Relaxed structures: In0.875Al0.125P/MgS0.8125Te0.1875 on InP(110)

Each layer is strained to the substrate's lattice, and an alloy is one quasirandom cell.

A superlattice of the two layers (Al4In28Mg32P32S26Te6), relaxed in r2SCAN:
128
Lattice="8.3226 0 0 0 11.77 0 0 0 32.5926" pbc="T T T"
P 2.085 4.385 0.997
P 6.241 4.404 1.041
P 2.084 10.307 0.982
P 6.243 10.303 0.982
In 4.155 5.822 1.116
In 0.011 11.735 1.068
In 4.155 11.734 1.123
In 0.01 5.826 1.153
P 8.317 1.518 3.086
In 2.103 2.972 3.124
In 6.223 2.979 3.136
P 4.165 7.449 3.068
P 8.322 7.483 3.095
In 2.1 8.949 3.116
In 6.225 8.961 3.145
P 4.172 1.432 3.23
Al 4.176 0.039 5.19
In 8.305 0.032 5.164
P 2.082 4.527 5.162
P 6.243 4.497 5.168
In 4.18 5.991 5.157
In 8.305 5.995 5.166
P 2.185 10.464 5.167
P 6.136 10.38 5.29
P 4.16 1.46 7.111
P 0.002 1.546 7.203
In 2.1 2.989 7.19
In 6.223 2.977 7.195
P 4.266 7.526 7.203
P 8.216 7.555 7.194
In 2.096 8.914 7.191
Al 6.223 8.925 7.206
In 4.179 0.036 9.244
In 8.301 0.035 9.246
In 4.176 5.972 9.237
In 8.304 5.979 9.236
P 6.24 10.285 9.17
P 2.088 4.492 9.253
P 6.232 4.466 9.257
P 2.079 10.374 9.261
P 8.316 1.518 11.319
In 2.1 2.986 11.335
In 6.223 2.971 11.317
P 4.159 7.423 11.32
P 0.001 7.453 11.323
In 2.097 8.914 11.329
In 6.225 8.911 11.333
P 4.17 1.432 11.404
Al 4.177 0.049 13.373
In 8.301 0.044 13.403
P 2.08 4.516 13.4
P 6.243 4.491 13.355
In 4.181 5.991 13.42
In 8.303 5.998 13.409
P 6.135 10.383 13.447
P 2.182 10.473 13.353
P 4.163 1.369 15.348
In 2.092 2.856 15.319
In 6.228 2.855 15.274
In 2.1 8.825 15.286
Al 6.219 8.89 15.327
P 8.203 7.532 15.447
P 8.317 1.451 15.514
P 4.281 7.49 15.481
S 6.236 4.407 17.338
Mg 8.31 5.82 17.344
S 6.238 10.187 17.286
S 2.084 4.434 17.394
Mg 4.171 5.808 17.381
S 2.081 10.282 17.414
Mg 4.154 11.654 17.404
Mg 0.005 11.643 17.475
Mg 6.246 2.777 19.166
Mg 6.241 8.548 19.173
Mg 2.08 8.616 19.204
S 0.037 1.507 19.344
S 4.129 1.504 19.293
Mg 2.081 2.946 19.369
S 0.032 7.245 19.351
S 4.128 7.251 19.369
Te 6.242 10.254 21.335
Mg 4.165 0.26 21.413
Mg 8.32 0.254 21.445
S 2.081 4.362 21.432
Te 6.24 4.362 21.394
Mg 0.164 5.933 21.439
Mg 3.996 5.934 21.448
Te 2.082 10.263 21.398
S 4.129 1.476 23.544
Mg 2.081 2.916 23.474
S 0.024 7.264 23.521
S 4.138 7.266 23.526
S 0.032 1.482 23.559
Mg 6.24 2.769 23.61
Mg 2.081 8.649 23.607
Mg 6.242 8.623 23.554
S 2.082 4.379 25.447
S 6.241 4.371 25.45
S 2.08 10.248 25.449
S 6.242 10.234 25.43
Mg 0.002 5.727 25.455
Mg 4.16 5.727 25.455
Mg 0.017 11.637 25.46
Mg 4.143 11.64 25.458
Mg 6.241 2.764 27.288
Mg 2.081 8.639 27.286
Mg 6.242 8.61 27.3
S 0.034 1.478 27.365
S 4.127 1.473 27.376
Mg 2.082 2.915 27.422
S 0.025 7.256 27.393
S 4.137 7.257 27.389
Mg 4.165 0.238 29.506
Mg 8.322 0.232 29.479
S 2.082 4.37 29.453
Te 6.241 4.362 29.497
Mg 0.162 5.929 29.485
Mg 3.999 5.93 29.476
Te 6.242 10.246 29.494
Te 2.083 10.25 29.492
Mg 2.082 2.966 31.519
S 0.04 1.523 31.574
S 4.126 1.522 31.618
S 0.029 7.264 31.583
S 4.135 7.273 31.564
Mg 6.247 2.791 31.732
Mg 2.081 8.649 31.715
Mg 6.244 8.61 31.7
